Relaxed structures from a DFT study of B at the Σ9 (114)[1-10] symmetric tilt grain boundary in bcc W

They can include metastable forms and reference structures, such as a clean host or a free molecule. Learned potentials proposed many of the starting structures, and made any amorphous part.

A periodic cell (BW136), relaxed in r2SCAN with the first 16 atoms held:
137
Lattice="8.9633 0 0 0 9.507 0 0 0 26.0919" pbc="T T T"
W 3.361 2.418 0.053
W 7.843 2.418 0.053
W 1.12 7.172 0.053
W 5.602 7.172 0.053
W 1.12 4.507 0.353
W 5.602 4.507 0.353
W 3.361 9.26 0.353
W 7.843 9.26 0.353
W 1.12 1.887 1.449
W 5.602 1.887 1.449
W 3.361 6.64 1.449
W 7.843 6.64 1.449
W 1.12 1.801 24.786
W 5.602 1.801 24.786
W 3.361 6.554 24.786
W 7.843 6.554 24.786
W 3.361 4.042 2.114
W 7.842 4.042 2.115
W 1.12 8.794 2.115
W 5.602 8.794 2.116
W 3.36 1.347 2.859
W 7.842 1.347 2.861
W 1.12 6.101 2.859
W 5.601 6.101 2.859
W 1.119 3.479 3.6
W 5.601 3.479 3.6
W 3.36 8.232 3.6
W 7.842 8.232 3.601
W 1.119 0.817 4.361
W 5.602 0.817 4.361
W 3.36 5.57 4.362
W 7.842 5.571 4.362
W 3.36 2.941 5.085
W 7.842 2.942 5.088
W 1.119 7.694 5.088
W 5.601 7.694 5.088
W 3.361 0.301 5.835
W 7.842 0.303 5.838
W 1.12 5.056 5.838
W 5.602 5.055 5.838
W 1.121 2.414 6.588
W 5.601 2.414 6.588
W 3.361 7.168 6.586
W 7.843 7.168 6.591
W 3.36 4.525 7.34
W 7.842 4.521 7.337
W 1.12 9.277 7.333
W 5.601 9.277 7.334
W 3.36 1.892 8.065
W 7.842 1.891 8.069
W 1.117 6.642 8.071
W 5.603 6.642 8.071
W 1.117 4.008 8.814
W 5.604 4.008 8.813
W 3.36 8.753 8.803
W 7.842 8.765 8.815
W 1.115 1.348 9.576
W 5.605 1.347 9.576
W 3.36 6.086 9.564
W 7.842 6.098 9.575
W 3.36 3.491 10.341
W 7.842 3.482 10.348
W 1.118 8.225 10.328
W 5.602 8.225 10.329
W 3.36 0.792 10.968
W 7.841 0.777 11.015
W 1.119 5.524 11.015
W 5.601 5.525 11.014
W 1.123 2.945 11.737
W 5.598 2.946 11.737
W 3.36 7.704 11.745
W 7.843 7.698 11.733
B 3.362 0.034 13.112
W 3.362 2.318 13.111
W 7.842 2.337 13.104
W 1.089 7.046 13.1
W 5.634 7.045 13.1
W 1.099 0.2 13.401
W 5.624 0.198 13.399
W 3.36 5.018 13.394
W 7.843 4.999 13.391
W 1.121 2.876 14.499
W 5.604 2.876 14.499
W 7.843 7.625 14.503
W 3.363 7.659 14.485
W 7.845 0.726 15.183
W 1.129 5.477 15.181
W 5.596 5.476 15.181
W 3.363 0.753 15.263
W 3.363 3.425 15.918
W 7.844 3.421 15.914
W 1.122 8.17 15.915
W 5.604 8.171 15.915
W 1.112 1.287 16.667
W 5.613 1.286 16.667
W 3.363 6.03 16.667
W 7.844 6.035 16.66
W 1.12 3.94 17.423
W 5.605 3.94 17.423
W 3.362 8.685 17.433
W 7.844 8.693 17.422
W 3.363 1.819 18.161
W 7.845 1.817 18.155
W 1.12 6.569 18.151
W 5.604 6.569 18.151
W 3.362 4.456 18.9
W 7.843 4.454 18.9
W 1.121 9.206 18.901
W 5.603 9.206 18.901
W 1.12 2.342 19.654
W 5.603 2.342 19.654
W 3.361 7.093 19.656
W 7.843 7.094 19.651
W 3.362 0.231 20.402
W 7.843 0.231 20.4
W 1.121 4.984 20.398
W 5.603 4.984 20.398
W 3.362 2.861 21.138
W 7.843 2.862 21.136
W 1.12 7.615 21.135
W 5.603 7.615 21.135
W 1.121 0.74 21.873
W 5.603 0.74 21.873
W 3.362 5.493 21.872
W 7.844 5.493 21.872
W 1.121 3.402 22.641
W 5.602 3.401 22.641
W 3.361 8.155 22.64
W 7.843 8.155 22.639
W 3.361 1.265 23.403
W 7.843 1.266 23.401
W 1.12 6.019 23.402
W 5.602 6.019 23.401
W 3.362 3.977 24.077
W 7.843 3.976 24.076
W 1.121 8.729 24.074
W 5.603 8.729 24.074

A periodic cell (BW136), relaxed in r2SCAN with the first 16 atoms held:
137
Lattice="8.9633 0 0 0 9.507 0 0 0 26.0919" pbc="T T T"
W 3.361 2.418 0.053
W 7.843 2.418 0.053
W 1.12 7.172 0.053
W 5.602 7.172 0.053
W 1.12 4.507 0.353
W 5.602 4.507 0.353
W 3.361 9.26 0.353
W 7.843 9.26 0.353
W 1.12 1.887 1.449
W 5.602 1.887 1.449
W 3.361 6.64 1.449
W 7.843 6.64 1.449
W 1.12 1.801 24.786
W 5.602 1.801 24.786
W 3.361 6.554 24.786
W 7.843 6.554 24.786
W 3.361 4.044 2.113
W 7.841 4.045 2.112
W 1.119 8.797 2.113
W 5.601 8.798 2.114
W 3.36 1.352 2.86
W 7.842 1.352 2.861
W 1.119 6.105 2.857
W 5.601 6.106 2.859
W 1.119 3.487 3.594
W 5.601 3.487 3.597
W 3.361 8.238 3.597
W 7.841 8.239 3.597
W 1.12 0.826 4.357
W 5.601 0.826 4.36
W 3.361 5.58 4.361
W 7.841 5.58 4.361
W 3.361 2.953 5.084
W 7.841 2.952 5.084
W 1.12 7.702 5.084
W 5.601 7.705 5.09
W 3.363 0.312 5.834
W 7.84 0.312 5.835
W 1.12 5.069 5.833
W 5.602 5.068 5.835
W 1.12 2.436 6.564
W 5.602 2.428 6.584
W 3.362 7.18 6.589
W 7.842 7.18 6.589
W 3.363 4.54 7.334
W 7.841 4.54 7.334
W 1.12 9.281 7.318
W 5.601 9.288 7.338
W 3.378 1.91 8.06
W 7.825 1.91 8.061
W 1.12 6.665 8.071
W 5.602 6.661 8.075
W 1.12 4.042 8.807
W 5.602 4.031 8.813
W 3.361 8.78 8.814
W 7.842 8.78 8.814
W 1.12 1.418 9.436
W 5.601 1.364 9.58
W 3.361 6.121 9.581
W 7.841 6.121 9.581
W 3.365 3.503 10.34
W 7.839 3.503 10.34
W 1.119 8.25 10.356
W 5.601 8.254 10.351
W 3.355 0.791 11.025
W 7.847 0.79 11.024
W 1.12 5.534 11.012
W 5.602 5.54 11.014
B 1.12 0.72 11.496
W 1.121 2.937 11.747
W 5.603 2.961 11.736
W 3.374 7.683 11.752
W 7.83 7.683 11.753
W 3.38 2.351 13.116
W 7.827 2.351 13.116
W 1.121 7.025 13.124
W 5.602 7.073 13.106
W 5.603 0.231 13.381
W 3.368 4.984 13.439
W 7.836 4.984 13.438
W 1.121 0.165 13.556
W 1.122 2.874 14.515
W 5.604 2.862 14.502
W 3.364 7.604 14.511
W 7.842 7.603 14.511
W 3.37 0.708 15.178
W 7.837 0.709 15.178
W 1.122 5.453 15.199
W 5.603 5.456 15.185
W 3.363 3.397 15.933
W 7.845 3.397 15.933
W 1.122 8.139 15.945
W 5.603 8.155 15.918
W 1.122 1.262 16.675
W 5.603 1.267 16.667
W 3.366 6.018 16.67
W 7.842 6.018 16.67
W 1.121 3.919 17.433
W 5.603 3.922 17.426
W 3.364 8.676 17.43
W 7.842 8.676 17.43
W 3.363 1.798 18.154
W 7.843 1.798 18.154
W 1.122 6.551 18.159
W 5.603 6.554 18.155
W 3.362 4.44 18.906
W 7.843 4.44 18.906
W 1.121 9.194 18.905
W 5.603 9.194 18.902
W 1.12 2.329 19.659
W 5.602 2.329 19.656
W 3.362 7.083 19.657
W 7.842 7.082 19.657
W 3.362 0.22 20.402
W 7.843 0.22 20.403
W 1.121 4.973 20.404
W 5.603 4.974 20.401
W 3.362 2.852 21.137
W 7.843 2.852 21.137
W 1.121 7.605 21.139
W 5.602 7.606 21.137
W 1.121 0.732 21.875
W 5.603 0.732 21.875
W 3.362 5.486 21.876
W 7.843 5.485 21.875
W 1.121 3.395 22.641
W 5.603 3.396 22.642
W 3.361 8.149 22.641
W 7.843 8.149 22.641
W 3.361 1.26 23.405
W 7.842 1.26 23.405
W 1.12 6.014 23.404
W 5.602 6.014 23.404
W 3.361 3.973 24.076
W 7.844 3.974 24.075
W 1.121 8.727 24.075
W 5.603 8.727 24.075

A periodic cell (BW136), relaxed in r2SCAN with the first 16 atoms held:
137
Lattice="8.9633 0 0 0 9.507 0 0 0 26.0919" pbc="T T T"
W 3.361 2.418 0.053
W 7.843 2.418 0.053
W 1.12 7.172 0.053
W 5.602 7.172 0.053
W 1.12 4.507 0.353
W 5.602 4.507 0.353
W 3.361 9.26 0.353
W 7.843 9.26 0.353
W 1.12 1.887 1.449
W 5.602 1.887 1.449
W 3.361 6.64 1.449
W 7.843 6.64 1.449
W 1.12 1.801 24.786
W 5.602 1.801 24.786
W 3.361 6.554 24.786
W 7.843 6.554 24.786
W 3.361 4.038 2.115
W 7.842 4.038 2.115
W 1.12 8.793 2.115
W 5.602 8.793 2.114
W 3.359 1.343 2.859
W 7.843 1.343 2.86
W 1.119 6.095 2.855
W 5.601 6.096 2.856
W 1.12 3.473 3.6
W 5.601 3.474 3.598
W 3.36 8.228 3.598
W 7.842 8.228 3.598
W 1.12 0.811 4.358
W 5.601 0.812 4.359
W 3.361 5.564 4.358
W 7.842 5.564 4.358
W 3.359 2.932 5.086
W 7.843 2.932 5.086
W 1.12 7.687 5.084
W 5.601 7.688 5.085
W 3.361 0.293 5.837
W 7.843 0.293 5.837
W 1.12 5.046 5.83
W 5.602 5.045 5.832
W 1.12 2.403 6.585
W 5.602 2.404 6.585
W 3.361 7.157 6.581
W 7.843 7.157 6.581
W 3.361 4.51 7.331
W 7.842 4.51 7.331
W 1.12 9.267 7.329
W 5.601 9.265 7.329
W 3.362 1.876 8.075
W 7.84 1.876 8.075
W 1.12 6.629 8.06
W 5.602 6.632 8.062
W 1.12 3.989 8.805
W 5.602 3.997 8.806
W 3.363 8.75 8.807
W 7.841 8.75 8.807
W 1.12 1.335 9.581
W 5.601 1.339 9.566
W 3.365 6.083 9.559
W 7.838 6.083 9.559
W 3.361 3.472 10.334
W 7.841 3.472 10.332
W 1.12 8.191 10.293
W 5.601 8.227 10.326
W 3.372 0.765 11.03
W 7.831 0.764 11.03
W 1.12 5.514 10.994
W 5.602 5.51 11.003
W 5.603 2.936 11.729
W 1.12 2.954 11.747
W 3.369 7.655 11.712
W 7.835 7.656 11.712
W 1.121 0.195 12.677
W 3.388 2.356 13.103
W 7.818 2.354 13.104
W 1.121 7.038 13.069
W 5.603 7.082 13.077
W 5.601 0.242 13.35
W 3.368 5 13.417
W 7.838 4.998 13.413
W 1.121 2.849 14.508
W 5.603 2.888 14.498
W 3.365 7.634 14.471
W 7.842 7.633 14.471
B 1.121 0.635 14.758
W 3.353 0.741 15.19
W 7.853 0.739 15.191
W 1.121 5.475 15.169
W 5.604 5.492 15.176
W 3.365 3.428 15.923
W 7.842 3.428 15.923
W 1.122 8.193 15.901
W 5.603 8.184 15.896
W 3.362 6.056 16.647
W 7.845 6.056 16.647
W 5.603 1.291 16.655
W 1.123 1.343 16.814
W 1.122 3.971 17.425
W 5.603 3.959 17.417
W 3.363 8.707 17.425
W 7.843 8.707 17.425
W 1.122 6.585 18.148
W 5.603 6.586 18.144
W 3.38 1.835 18.171
W 7.827 1.835 18.17
W 3.364 4.471 18.903
W 7.842 4.471 18.902
W 1.121 9.206 18.919
W 5.603 9.217 18.895
W 1.121 2.361 19.677
W 5.602 2.354 19.656
W 3.363 7.104 19.65
W 7.841 7.104 19.65
W 3.364 0.239 20.406
W 7.84 0.239 20.406
W 1.121 4.995 20.401
W 5.602 4.996 20.399
W 3.363 2.873 21.141
W 7.841 2.873 21.14
W 1.121 7.62 21.139
W 5.602 7.623 21.133
W 1.121 0.746 21.878
W 5.603 0.747 21.874
W 3.363 5.5 21.874
W 7.843 5.5 21.873
W 1.121 3.409 22.648
W 5.602 3.408 22.642
W 3.362 8.159 22.642
W 7.842 8.159 22.643
W 3.361 1.27 23.404
W 7.842 1.27 23.404
W 1.121 6.024 23.403
W 5.602 6.024 23.402
W 3.362 3.98 24.079
W 7.843 3.98 24.079
W 1.121 8.731 24.075
W 5.603 8.731 24.075

A periodic cell (BW135), relaxed in r2SCAN with the first 16 atoms held:
136
Lattice="8.9633 0 0 0 9.507 0 0 0 26.0919" pbc="T T T"
W 3.361 2.418 0.053
W 7.843 2.418 0.053
W 1.12 7.172 0.053
W 5.602 7.172 0.053
W 1.12 4.507 0.353
W 5.602 4.507 0.353
W 3.361 9.26 0.353
W 7.843 9.26 0.353
W 1.12 1.887 1.449
W 5.602 1.887 1.449
W 3.361 6.64 1.449
W 7.843 6.64 1.449
W 1.12 1.801 24.786
W 5.602 1.801 24.786
W 3.361 6.554 24.786
W 7.843 6.554 24.786
W 3.36 4.04 2.133
W 7.842 4.04 2.131
W 1.119 8.793 2.133
W 5.602 8.793 2.132
W 7.841 1.35 2.878
W 3.36 1.35 2.879
W 1.121 6.103 2.878
W 5.599 6.103 2.878
W 1.119 3.479 3.625
W 5.601 3.479 3.625
W 3.36 8.235 3.624
W 7.842 8.233 3.622
W 1.12 0.821 4.388
W 5.6 0.82 4.388
W 3.36 5.575 4.39
W 7.842 5.574 4.386
W 3.36 2.942 5.128
W 7.841 2.942 5.12
W 1.12 7.699 5.123
W 5.599 7.699 5.122
W 3.36 0.307 5.879
W 7.842 0.307 5.874
W 1.12 5.058 5.874
W 5.601 5.058 5.874
W 1.122 2.417 6.635
W 5.599 2.418 6.635
W 3.361 7.175 6.63
W 7.842 7.174 6.626
W 3.36 4.526 7.391
W 7.842 4.526 7.373
W 1.125 9.288 7.385
W 5.595 9.288 7.385
W 3.36 1.894 8.148
W 7.842 1.899 8.122
W 1.12 6.649 8.117
W 5.601 6.65 8.116
W 7.842 8.775 8.846
W 1.123 4.009 8.867
W 5.598 4.008 8.867
W 3.362 8.781 8.878
W 3.36 6.107 9.626
W 7.842 6.108 9.617
W 1.137 1.35 9.655
W 5.584 1.351 9.655
W 3.36 3.476 10.43
W 7.842 3.497 10.377
W 1.127 8.253 10.379
W 5.593 8.253 10.38
W 7.841 0.79 11.053
W 1.131 5.529 11.068
W 5.591 5.529 11.065
W 3.359 0.87 11.283
W 7.842 7.717 11.743
W 1.168 2.944 11.799
W 5.549 2.943 11.799
W 3.361 7.735 11.775
B 3.357 2.617 13.044
W 7.843 2.38 13.097
W 1.129 7.089 13.105
W 5.594 7.088 13.105
W 3.359 4.959 13.214
W 1.176 0.304 13.321
W 5.556 0.295 13.329
W 7.845 5.048 13.395
W 5.55 2.848 14.427
W 1.175 2.851 14.428
W 3.362 7.637 14.483
W 7.844 7.654 14.467
W 3.362 0.775 14.941
W 7.844 0.741 15.131
W 1.13 5.465 15.125
W 5.594 5.464 15.124
W 3.363 3.396 15.8
W 7.844 3.42 15.865
W 1.129 8.183 15.868
W 5.596 8.182 15.868
W 1.134 1.281 16.592
W 5.592 1.28 16.591
W 3.363 6.031 16.616
W 7.844 6.036 16.61
W 1.126 3.934 17.363
W 5.599 3.933 17.363
W 3.362 8.698 17.369
W 7.844 8.696 17.382
W 3.362 1.814 18.076
W 7.844 1.819 18.096
W 1.123 6.566 18.106
W 5.602 6.566 18.106
W 3.361 4.446 18.839
W 1.124 9.212 18.849
W 5.6 9.212 18.849
W 7.844 4.451 18.855
W 1.122 2.34 19.607
W 5.6 2.341 19.607
W 3.361 7.093 19.612
W 7.843 7.095 19.611
W 3.361 0.23 20.358
W 7.843 0.231 20.361
W 1.119 4.981 20.36
W 5.603 4.981 20.359
W 3.361 2.859 21.093
W 7.842 2.858 21.098
W 1.12 7.614 21.099
W 5.602 7.614 21.1
W 1.121 0.738 21.844
W 5.602 0.738 21.844
W 3.362 5.492 21.841
W 7.843 5.491 21.843
W 1.119 3.398 22.613
W 5.603 3.398 22.613
W 3.361 8.152 22.613
W 7.843 8.151 22.614
W 3.361 1.266 23.381
W 7.842 1.265 23.385
W 1.121 6.02 23.382
W 5.6 6.02 23.382
W 3.361 3.971 24.054
W 7.844 3.972 24.054
W 1.122 8.726 24.056
W 5.602 8.725 24.056

A periodic cell (W136), relaxed in r2SCAN with the first 16 atoms held:
136
Lattice="8.9633 0 0 0 9.507 0 0 0 26.0919" pbc="T T T"
W 3.361 2.418 0.053
W 7.843 2.418 0.053
W 1.12 7.172 0.053
W 5.602 7.172 0.053
W 1.12 4.507 0.353
W 5.602 4.507 0.353
W 3.361 9.26 0.353
W 7.843 9.26 0.353
W 1.12 1.887 1.449
W 5.602 1.887 1.449
W 3.361 6.64 1.449
W 7.843 6.64 1.449
W 1.12 1.801 24.786
W 5.602 1.801 24.786
W 3.361 6.554 24.786
W 7.843 6.554 24.786
W 3.36 4.042 2.118
W 7.842 4.042 2.118
W 1.12 8.796 2.118
W 5.601 8.795 2.118
W 3.36 1.349 2.863
W 7.842 1.349 2.863
W 1.119 6.103 2.863
W 5.601 6.103 2.863
W 1.119 3.481 3.605
W 5.601 3.481 3.605
W 3.36 8.235 3.605
W 7.842 8.235 3.605
W 1.119 0.821 4.367
W 5.601 0.821 4.367
W 3.36 5.574 4.367
W 7.842 5.574 4.367
W 3.36 2.946 5.095
W 7.842 2.946 5.095
W 1.119 7.699 5.095
W 5.601 7.699 5.095
W 3.361 0.307 5.844
W 7.842 0.307 5.844
W 1.12 5.06 5.844
W 5.601 5.06 5.844
W 1.12 2.419 6.598
W 5.602 2.419 6.598
W 3.361 7.173 6.598
W 7.842 7.173 6.598
W 3.36 4.528 7.346
W 7.842 4.528 7.346
W 1.119 9.282 7.346
W 5.601 9.282 7.346
W 3.36 1.897 8.08
W 7.842 1.897 8.08
W 1.12 6.65 8.08
W 5.601 6.65 8.08
W 1.12 4.018 8.821
W 5.602 4.018 8.821
W 3.361 8.772 8.821
W 7.842 8.772 8.821
W 1.12 1.356 9.588
W 5.601 1.356 9.588
W 3.36 6.109 9.588
W 7.842 6.109 9.588
W 3.36 3.49 10.352
W 7.842 3.49 10.352
W 1.119 8.243 10.352
W 5.601 8.243 10.352
W 3.36 0.78 11.022
W 7.842 0.78 11.023
W 1.12 5.534 11.022
W 5.601 5.534 11.022
W 1.12 2.953 11.74
W 5.602 2.953 11.74
W 3.361 7.706 11.74
W 7.843 7.706 11.74
W 3.362 2.337 13.098
W 7.843 2.337 13.098
W 1.121 7.089 13.098
W 5.603 7.089 13.098
W 1.121 0.249 13.402
W 5.604 0.249 13.402
W 3.363 5.002 13.4
W 7.844 5.002 13.401
W 1.122 2.869 14.493
W 5.603 2.869 14.493
W 3.363 7.622 14.493
W 7.844 7.622 14.493
W 3.363 0.713 15.162
W 7.844 0.713 15.162
W 1.122 5.466 15.163
W 5.603 5.466 15.163
W 3.363 3.406 15.909
W 7.845 3.406 15.909
W 1.122 8.159 15.909
W 5.604 8.159 15.909
W 1.122 1.274 16.651
W 5.604 1.274 16.651
W 3.363 6.028 16.651
W 7.845 6.028 16.651
W 1.122 3.933 17.413
W 5.603 3.933 17.413
W 3.362 8.687 17.413
W 7.844 8.687 17.413
W 3.363 1.808 18.139
W 7.844 1.808 18.14
W 1.122 6.562 18.14
W 5.603 6.562 18.14
W 3.362 4.448 18.89
W 7.844 4.448 18.89
W 1.121 9.202 18.89
W 5.603 9.202 18.89
W 1.121 2.335 19.643
W 5.602 2.335 19.643
W 3.361 7.089 19.644
W 7.843 7.089 19.644
W 3.361 0.226 20.392
W 7.843 0.226 20.392
W 1.121 4.979 20.392
W 5.602 4.979 20.392
W 3.361 2.857 21.127
W 7.843 2.857 21.127
W 1.121 7.61 21.127
W 5.602 7.61 21.127
W 1.121 0.736 21.866
W 5.603 0.736 21.867
W 3.362 5.489 21.867
W 7.843 5.489 21.867
W 1.121 3.398 22.634
W 5.602 3.398 22.634
W 3.361 8.151 22.634
W 7.843 8.151 22.634
W 3.361 1.263 23.399
W 7.842 1.263 23.399
W 1.12 6.017 23.399
W 5.602 6.017 23.399
W 3.362 3.974 24.07
W 7.843 3.974 24.07
W 1.121 8.727 24.07
W 5.603 8.727 24.07

A slab (W135), relaxed in r2SCAN with the first 16 atoms held:
135
Lattice="8.9633 0 0 0 9.507 0 0 0 37.62" pbc="T T F"
W 1.118 1.803 18.178
W 5.6 1.803 18.178
W 3.359 6.556 18.178
W 7.84 6.556 18.178
W 3.359 2.422 19.539
W 7.84 2.422 19.539
W 1.118 7.175 19.539
W 5.6 7.175 19.539
W 1.118 4.516 19.801
W 5.6 4.516 19.801
W 3.359 9.269 19.801
W 7.84 9.269 19.801
W 1.118 1.886 20.932
W 5.6 1.886 20.932
W 3.359 6.64 20.932
W 7.84 6.64 20.932
W 3.351 2.369 6.505
W 7.832 2.369 6.505
W 1.109 7.122 6.505
W 5.59 7.122 6.505
W 1.112 0.128 7.159
W 5.593 0.128 7.159
W 3.354 4.882 7.159
W 7.835 4.882 7.159
W 1.113 2.857 7.776
W 5.595 2.857 7.776
W 3.354 7.611 7.776
W 7.836 7.611 7.776
W 3.354 0.754 8.511
W 7.836 0.754 8.511
W 1.113 5.508 8.511
W 5.595 5.508 8.511
W 3.356 3.424 9.323
W 7.837 3.424 9.323
W 1.115 8.178 9.323
W 5.596 8.178 9.323
W 1.114 1.3 10.057
W 5.595 1.3 10.057
W 3.354 6.054 10.057
W 7.836 6.054 10.057
W 1.115 3.927 10.799
W 5.596 3.927 10.799
W 3.356 8.681 10.799
W 7.837 8.681 10.799
W 3.355 1.804 11.534
W 7.837 1.804 11.534
W 1.114 6.558 11.534
W 5.596 6.558 11.535
W 3.356 4.452 12.291
W 7.837 4.452 12.291
W 1.115 9.205 12.291
W 5.596 9.205 12.291
W 1.116 2.344 13.045
W 5.598 2.344 13.045
W 3.357 7.097 13.045
W 7.838 7.097 13.045
W 3.357 0.229 13.774
W 7.839 0.229 13.774
W 1.116 4.982 13.774
W 5.598 4.982 13.774
W 3.357 2.862 14.521
W 7.838 2.862 14.521
W 1.116 7.616 14.521
W 5.597 7.616 14.521
W 1.116 0.737 15.263
W 5.597 0.737 15.263
W 3.356 5.491 15.263
W 7.838 5.491 15.263
W 1.116 3.4 16.028
W 5.598 3.4 16.028
W 3.357 8.153 16.029
W 7.838 8.154 16.029
W 3.357 1.264 16.787
W 7.839 1.264 16.787
W 1.116 6.018 16.787
W 5.598 6.018 16.787
W 3.358 3.977 17.465
W 7.841 3.977 17.466
W 1.118 8.731 17.467
W 5.6 8.73 17.467
W 3.358 4.044 21.597
W 7.841 4.043 21.597
W 1.119 8.8 21.599
W 5.599 8.798 21.602
W 3.358 1.35 22.345
W 7.84 1.35 22.345
W 1.117 6.104 22.349
W 5.599 6.102 22.347
W 1.117 3.485 23.088
W 5.599 3.483 23.084
W 3.359 8.242 23.08
W 7.838 8.241 23.08
W 5.599 0.826 23.847
W 3.36 5.579 23.845
W 7.838 5.579 23.845
W 1.118 0.825 23.854
W 3.359 2.949 24.572
W 7.839 2.949 24.572
W 1.117 7.703 24.567
W 5.599 7.702 24.572
W 3.353 0.31 25.325
W 7.844 0.309 25.325
W 1.117 5.056 25.332
W 5.598 5.058 25.322
W 1.117 2.427 26.086
W 5.598 2.422 26.069
W 3.353 7.176 26.061
W 7.843 7.175 26.06
W 3.345 4.536 26.806
W 7.851 4.535 26.806
W 1.116 9.305 26.84
W 5.598 9.288 26.811
W 1.116 6.678 27.541
W 3.359 1.917 27.56
W 7.837 1.917 27.561
W 5.596 6.654 27.551
W 5.598 4.017 28.296
W 3.357 8.784 28.298
W 7.838 8.783 28.297
W 1.115 4.014 28.366
W 5.597 1.341 29.081
W 1.116 1.373 29.123
W 3.35 6.113 29.078
W 7.846 6.113 29.077
W 3.412 3.422 29.777
W 7.781 3.417 29.778
W 1.116 8.227 29.839
W 5.597 8.2 29.813
W 3.377 0.746 30.429
W 7.815 0.741 30.428
W 1.114 5.731 30.404
W 5.594 5.52 30.47
W 5.592 2.991 31.102
W 3.391 7.65 31.094
W 7.799 7.645 31.092

A slab (BW135), relaxed in r2SCAN with the first 16 atoms held:
136
Lattice="8.9633 0 0 0 9.507 0 0 0 37.62" pbc="T T F"
W 1.118 1.803 18.178
W 5.6 1.803 18.178
W 3.359 6.556 18.178
W 7.84 6.556 18.178
W 3.359 2.422 19.539
W 7.84 2.422 19.539
W 1.118 7.175 19.539
W 5.6 7.175 19.539
W 1.118 4.515 19.801
W 5.6 4.515 19.801
W 3.359 9.269 19.801
W 7.84 9.269 19.801
W 1.118 1.886 20.932
W 5.6 1.886 20.932
W 3.359 6.64 20.932
W 7.84 6.64 20.932
W 3.35 2.368 6.505
W 7.832 2.368 6.505
W 1.109 7.12 6.505
W 5.591 7.12 6.505
W 1.112 0.126 7.159
W 5.594 0.126 7.159
W 3.353 4.88 7.159
W 7.835 4.88 7.159
W 1.114 2.857 7.775
W 5.595 2.857 7.775
W 3.354 7.61 7.776
W 7.836 7.61 7.776
W 3.354 0.753 8.51
W 7.836 0.753 8.51
W 1.113 5.507 8.511
W 5.595 5.507 8.511
W 3.356 3.423 9.323
W 7.837 3.423 9.323
W 1.115 8.177 9.322
W 5.596 8.177 9.322
W 1.114 1.299 10.057
W 5.595 1.299 10.057
W 3.354 6.053 10.057
W 7.836 6.053 10.057
W 1.115 3.926 10.799
W 5.596 3.926 10.799
W 3.356 8.68 10.799
W 7.837 8.68 10.799
W 3.355 1.803 11.534
W 7.836 1.803 11.534
W 1.114 6.557 11.534
W 5.596 6.557 11.534
W 3.356 4.451 12.291
W 7.837 4.451 12.291
W 1.115 9.205 12.291
W 5.597 9.205 12.291
W 1.116 2.343 13.044
W 5.598 2.343 13.045
W 3.357 7.097 13.045
W 7.838 7.097 13.045
W 3.357 0.228 13.773
W 7.839 0.228 13.773
W 1.117 4.982 13.773
W 5.598 4.982 13.773
W 3.357 2.862 14.521
W 7.839 2.862 14.521
W 1.116 7.615 14.521
W 5.598 7.616 14.521
W 1.116 0.737 15.262
W 5.597 0.737 15.262
W 3.357 5.49 15.262
W 7.838 5.49 15.262
W 1.116 3.4 16.028
W 5.598 3.4 16.029
W 3.357 8.153 16.029
W 7.838 8.153 16.029
W 3.357 1.265 16.787
W 7.839 1.264 16.787
W 1.116 6.018 16.787
W 5.598 6.018 16.786
W 3.358 3.977 17.466
W 7.841 3.977 17.466
W 1.118 8.73 17.467
W 5.6 8.73 17.467
W 3.359 4.045 21.601
W 7.841 4.045 21.6
W 1.119 8.799 21.598
W 5.6 8.798 21.602
W 7.839 1.35 22.344
W 3.359 1.35 22.344
W 1.118 6.106 22.343
W 5.599 6.104 22.344
W 1.118 3.487 23.083
W 5.599 3.485 23.082
W 3.359 8.24 23.083
W 7.839 8.24 23.083
W 7.838 5.58 23.85
W 1.118 0.824 23.851
W 5.6 0.826 23.852
W 3.362 5.58 23.85
W 3.362 2.949 24.573
W 7.837 2.949 24.572
W 1.118 7.704 24.57
W 5.599 7.705 24.576
W 3.356 0.309 25.324
W 7.841 0.309 25.324
W 1.118 5.066 25.315
W 5.599 5.063 25.323
W 1.117 2.414 26.065
W 5.598 2.419 26.074
W 3.357 7.175 26.07
W 7.839 7.175 26.07
W 3.365 4.539 26.815
W 7.833 4.539 26.814
W 1.117 9.297 26.827
W 5.598 9.289 26.824
W 3.355 1.922 27.565
W 7.843 1.921 27.566
W 1.117 6.682 27.551
W 5.598 6.665 27.561
W 1.117 4.042 28.229
W 5.599 4.031 28.296
W 3.358 8.794 28.295
W 7.84 8.793 28.295
W 1.117 1.373 29.119
W 5.598 1.37 29.106
W 3.346 6.115 29.106
W 7.852 6.115 29.107
W 3.325 3.449 29.846
W 7.871 3.446 29.847
W 5.598 8.216 29.844
W 1.118 8.202 29.851
W 3.361 0.721 30.447
W 7.834 0.719 30.446
B 1.116 3.225 30.448
W 1.115 5.429 30.406
W 5.597 5.462 30.446
W 5.595 2.974 31.114
W 3.36 7.73 31.107
W 7.836 7.728 31.106
